Relaxed structures: Fd-3m LuIr2(111) on P6/mmm HfB2(0001)

1 cell of LuIr2(111) on 3 of HfB2(0001), with [1-10] along [1-100]; the film is strained by +3.3% and +3.3% in the plane and −2.2% along its normal. The learned potential PET-MAD placed the film on the substrate, for up to three pairs of terminations. DFT then relaxed up to 6 Å on each side of the interface, with the rest of the substrate held and the rest of the film rigid, and the same atoms of each slab alone.

The interface (24 B, 12 Hf, 12 Ir and 6 Lu atoms), relaxed in r2SCAN+rVV10:
54
Lattice="0 5.4261 0 -4.6992 -2.7131 0 0 0 38.4" pbc="T T F"
B -4.696 -0.907 6.741
B -4.698 0.901 6.74
B -1.565 0.901 6.74
B -3.129 1.806 6.741
B -3.131 3.614 6.74
B -1.563 4.519 6.741
Hf -3.133 -0.002 8.344
Hf -1.567 2.711 8.344
Hf -0.001 5.424 8.344
B -4.699 0.902 10.092
B -1.566 0.903 10.092
B -3.133 1.806 10.092
B 0 1.807 10.092
B -3.132 3.616 10.092
B -1.566 4.52 10.092
Hf -3.133 0 11.813
Hf 0 0 11.813
Hf -1.566 2.713 11.813
B -3.133 -1.809 13.551
B -1.566 -0.904 13.551
B -1.566 0.904 13.551
B -3.133 1.809 13.551
B 0 1.809 13.551
B 0 3.617 13.551
Hf -3.133 0 15.282
Hf -0.001 -0.001 15.283
Hf -1.566 2.714 15.281
B -1.553 0.9 17.026
B -3.143 1.818 17.026
B -0.004 1.796 17.025
B -3.142 3.608 17.026
B -0.002 3.629 17.024
B -1.555 4.526 17.023
Hf -3.132 0 18.667
Hf -1.565 2.714 18.709
Hf -0.001 5.425 18.87
Ir -2.354 -1.324 20.928
Ir -4.664 -0.02 20.929
Ir -2.376 1.333 20.931
Lu -0.001 5.418 22.332
Ir -1.567 2.708 22.985
Lu -3.134 -0.008 23.49
Ir -0.765 1.336 25.03
Ir -3.158 2.711 25.029
Ir -0.767 4.095 25.027
Lu -3.13 0.005 26.642
Ir -4.695 -2.705 27.169
Lu -1.566 2.717 27.549
Ir -1.598 0.004 29.244
Ir -3.91 1.325 29.248
Ir -3.896 -1.339 29.251
Lu -1.568 2.709 30.676
Ir -3.136 -0.01 31.438
Lu -0.007 -0.003 31.687

The strained slab of Fd-3m LuIr2(111) alone (12 Ir and 6 Lu atoms), relaxed in r2SCAN+rVV10:
18
Lattice="0 5.4261 0 -4.6992 -2.7131 0 0 0 24" pbc="T T F"
Ir -2.379 -1.356 6.657
Ir -4.669 -0.028 6.662
Ir -2.372 1.309 6.679
Lu -0.007 5.409 7.771
Ir -1.568 2.709 8.692
Lu -3.134 -0.01 9.069
Ir -0.767 1.312 10.684
Ir -3.176 2.709 10.683
Ir -0.753 4.105 10.677
Lu -3.128 0.01 12.304
Ir -4.693 -2.7 12.832
Lu -1.564 2.721 13.211
Ir -3.894 -1.334 14.914
Ir -1.596 0.008 14.906
Ir -3.908 1.329 14.911
Lu -1.566 2.713 16.338
Ir -3.134 -0.006 17.1
Lu -0.005 0.001 17.35

The interface (24 B, 12 Hf, 12 Ir and 6 Lu atoms), relaxed in r2SCAN+rVV10:
54
Lattice="0 5.4261 0 -4.6992 -2.7131 0 0 0 38.4" pbc="T T F"
Hf -3.135 0.001 7.133
Hf -0.002 0.001 7.133
Hf -1.568 2.714 7.133
B -3.135 -1.81 8.848
B -1.569 -0.906 8.848
B -1.569 0.903 8.848
B -3.135 1.807 8.848
B -0.002 1.807 8.848
B -0.003 3.616 8.848
Hf -3.134 0 10.555
Hf -0.002 0 10.555
Hf -1.568 2.713 10.555
B -3.133 -1.809 12.289
B -1.566 -0.904 12.289
B -1.566 0.904 12.289
B -3.133 1.809 12.289
B 0 1.809 12.289
B 0 3.617 12.289
Hf -3.133 0 14.027
Hf 0 0 14.027
Hf -1.566 2.713 14.027
B -3.132 -1.806 15.76
B -4.697 -0.903 15.76
B -1.569 -0.904 15.758
B -4.696 0.902 15.758
B -1.569 0.904 15.759
B -3.132 1.807 15.76
Hf -4.698 -2.712 17.477
Hf -3.132 0 17.506
Hf -1.567 2.712 17.489
B -1.542 0.897 19.206
B -3.15 1.826 19.206
B -0.005 1.787 19.206
B -3.148 3.602 19.206
B -0.006 3.642 19.206
B -1.541 4.528 19.206
Ir -3.129 0.004 20.646
Lu -1.565 2.714 20.962
Lu -4.696 -2.709 21.318
Ir -2.379 -1.314 23.114
Ir -4.644 0.003 23.115
Ir -2.368 1.308 23.118
Lu -4.696 2.714 24.696
Ir -1.566 2.719 25.135
Lu -3.126 0.006 25.678
Ir -0.784 1.371 27.273
Ir -3.103 2.714 27.279
Ir -0.773 4.059 27.27
Lu -3.121 -0.003 28.903
Ir -4.689 -2.703 29.315
Lu -1.556 2.706 30.198
Ir -3.873 -1.32 31.324
Ir -1.598 -0.016 31.327
Ir -3.885 1.309 31.324

The strained slab of Fd-3m LuIr2(111) alone (12 Ir and 6 Lu atoms), relaxed in r2SCAN+rVV10:
18
Lattice="0 5.4261 0 -4.6992 -2.7131 0 0 0 24" pbc="T T F"
Lu -1.559 2.706 6.687
Ir -3.12 -0.003 6.919
Lu -4.695 2.7 7.719
Ir -2.369 -1.336 9.089
Ir -4.653 -0.008 9.089
Ir -2.35 1.325 9.082
Lu -4.688 2.713 10.835
Ir -1.557 2.717 11.133
Lu -3.122 -0.001 11.7
Ir -0.78 1.364 13.295
Ir -3.099 2.706 13.301
Ir -0.769 4.052 13.292
Lu -3.117 -0.01 14.925
Ir -4.685 2.716 15.337
Lu -1.552 2.699 16.22
Ir -3.87 -1.327 17.346
Ir -1.594 -0.023 17.349
Ir -3.881 1.302 17.345
